Relaxed structures: I4/mmm Y2BiO2(103) on R3m BaTiO3(11-20)

2 cells of Y2BiO2(103) on 3 of BaTiO3(11-20), with [010] along [1-10-1]; the film is strained by +3.8% and −4.0% in the plane and +0.3% along its normal. The learned potential PET-MAD placed the film on the substrate, for up to three pairs of terminations. DFT then relaxed up to 6 Å on each side of the interface, with the rest of the substrate held and the rest of the film rigid, and the same atoms of each slab alone.

The interface (21 Ba, 8 Bi, 79 O, 21 Ti and 16 Y atoms), relaxed in r2SCAN+rVV10:
145
Lattice="4.0016 0 0 0.046 16.9934 0 0 0 44.8" pbc="T T F"
O 1.975 4.232 6.905
O 1.99 9.896 6.905
O 2.006 15.561 6.905
Ba 3.998 5.642 7.937
Ba 4.013 11.307 7.937
Ba 4.028 16.971 7.937
O 3.96 2.667 8.08
O 3.976 8.331 8.08
O 3.991 13.996 8.08
Ti 2.004 3.031 8.16
Ti 2.02 8.695 8.16
Ti 2.035 14.36 8.16
O 1.957 1.244 9.421
O 1.973 6.909 9.421
O 1.988 12.573 9.421
O 1.97 4.158 9.572
O 1.986 9.822 9.572
O 2.001 15.487 9.572
Ti 2.058 0.079 10.879
Ba 4.006 2.823 10.935
O 3.941 5.612 10.882
Ti 2.073 5.744 10.879
Ba 4.021 8.488 10.935
O 3.956 11.277 10.882
Ti 2.089 11.408 10.879
Ba 4.037 14.152 10.935
O 3.971 16.941 10.882
O 1.961 1.338 12.3
O 1.969 4.17 12.335
O 1.977 7.002 12.3
O 1.984 9.834 12.335
O 1.992 12.666 12.3
O 2 15.499 12.335
O 3.941 2.771 13.731
Ti 2.047 2.886 13.731
Ba 4.014 5.661 13.731
O 3.957 8.436 13.731
Ti 2.062 8.551 13.731
Ba 4.03 11.325 13.731
O 3.972 14.1 13.731
Ti 2.077 14.215 13.731
Ba 4.045 16.99 13.731
O 1.969 4.17 15.127
O 1.984 9.834 15.127
O 2 15.499 15.127
O 1.961 1.338 15.162
O 1.977 7.002 15.162
O 1.992 12.666 15.162
Ti 2.039 0.054 16.558
Ba 4.007 2.829 16.558
O 3.949 5.604 16.558
Ti 2.054 5.718 16.558
Ba 4.022 8.493 16.558
O 3.964 11.268 16.558
Ti 2.07 11.383 16.558
Ba 4.037 14.157 16.558
O 3.979 16.933 16.558
O 1.961 1.338 17.953
O 1.969 4.17 17.989
O 1.977 7.002 17.953
O 1.984 9.834 17.989
O 1.992 12.666 17.953
O 2 15.499 17.989
O 3.941 2.771 19.384
Ti 2.047 2.886 19.384
Ba 4.014 5.661 19.384
O 3.957 8.436 19.384
Ti 2.062 8.551 19.384
Ba 4.03 11.325 19.384
O 3.972 14.1 19.384
Ti 2.077 14.215 19.384
Ba 4.045 16.99 19.384
O 1.958 1.357 20.821
O 1.969 4.16 20.809
O 1.979 9.834 20.789
O 1.996 12.667 20.833
O 2.008 15.542 20.765
O 1.972 7.009 20.888
Ti 2.07 0.011 22.126
Ba 0.04 14.105 22.12
Ba 4.004 2.833 22.205
O 3.957 11.231 22.213
Ti 2.081 11.306 22.204
O 3.97 16.96 22.189
O 3.944 5.608 22.273
Ti 2.03 5.721 22.284
Ba 4.018 8.459 22.296
O 1.997 15.512 23.485
O 1.987 12.602 23.616
O 1.958 1.313 23.654
O 1.991 9.786 23.655
O 1.94 4.237 23.755
O 1.972 6.95 23.754
O 3.98 14.047 24.807
Ti 2.076 14.268 24.785
Ti 2.039 2.611 24.967
O 3.915 2.846 25.028
Ba 3.986 5.536 24.961
Ba 4.026 11.409 25.014
Ba 0.046 16.872 25.183
O 3.944 8.355 25.335
Ti 2.065 8.704 25.274
O 2.019 10.299 26.189
O 2 15.363 26.174
O 1.885 1.714 26.518
O 1.956 7.903 27.133
O 4.012 16.559 27.758
Y 3.96 7.372 27.941
Y 3.987 1.622 28.304
Y 2.013 15.768 28.311
Y 1.968 10.189 28.374
Bi 1.97 4.718 28.52
Bi 3.995 12.976 28.57
O 3.971 9.274 28.87
O 1.972 0.836 29.084
O 3.973 1.98 30.516
O 1.98 10.354 30.584
Bi 1.972 6.75 31.03
Y 1.972 1.147 31.192
Y 3.979 9.586 31.19
Y 3.971 3.972 31.34
Y 1.985 12.442 31.354
Bi 4.003 15.427 31.51
O 1.97 3.191 32
O 3.986 11.595 32.02
O 3.969 4.275 33.533
O 1.991 12.772 33.533
Bi 3.959 0.596 34.172
Y 1.968 3.453 34.178
Y 3.971 6.346 34.229
Bi 1.982 9.092 34.172
Y 3.992 11.949 34.178
Y 1.993 14.842 34.229
O 1.97 5.548 34.903
O 3.993 14.044 34.903
O 3.973 6.584 36.477
O 1.995 15.08 36.477
Bi 3.969 2.849 37.035
Y 1.972 5.788 37.04
Bi 1.992 11.345 37.035
Y 3.996 14.285 37.04
Y 1.949 0.085 37.313
Y 3.973 8.582 37.313
O 1.971 7.785 37.94
O 3.995 16.282 37.94

The strained slab of I4/mmm Y2BiO2(103) alone (8 Bi, 16 O and 16 Y atoms), relaxed in r2SCAN+rVV10:
40
Lattice="4.0016 0 0 0.046 16.9934 0 0 0 24" pbc="T T F"
O 1.987 8.085 6.805
O 4.011 16.582 6.806
Y 3.987 7.297 7.432
Y 2.01 15.794 7.433
Y 3.965 1.595 7.692
Bi 1.972 4.516 7.712
Y 1.987 10.092 7.691
Bi 3.995 13.013 7.712
O 1.964 0.794 8.264
O 3.988 9.29 8.264
O 3.966 1.877 9.828
O 1.988 10.373 9.828
Y 1.965 1.077 10.498
Y 3.988 9.573 10.497
Y 3.968 3.959 10.588
Bi 1.976 6.836 10.604
Y 1.99 12.455 10.588
Bi 4 15.332 10.603
O 1.967 3.124 11.248
O 3.991 11.62 11.248
O 3.97 4.259 12.769
O 1.992 12.756 12.769
Bi 3.961 0.58 13.408
Y 1.969 3.436 13.414
Bi 1.983 9.076 13.408
Y 3.993 11.933 13.414
Y 3.972 6.33 13.464
Y 1.994 14.826 13.464
O 1.971 5.532 14.139
O 3.995 14.028 14.139
O 3.974 6.567 15.712
O 1.996 15.064 15.712
Bi 3.97 2.833 16.271
Y 1.973 5.772 16.276
Bi 1.993 11.329 16.271
Y 3.997 14.269 16.276
Y 1.95 0.069 16.549
Y 3.974 8.566 16.549
O 1.972 7.769 17.176
O 3.996 16.265 17.176
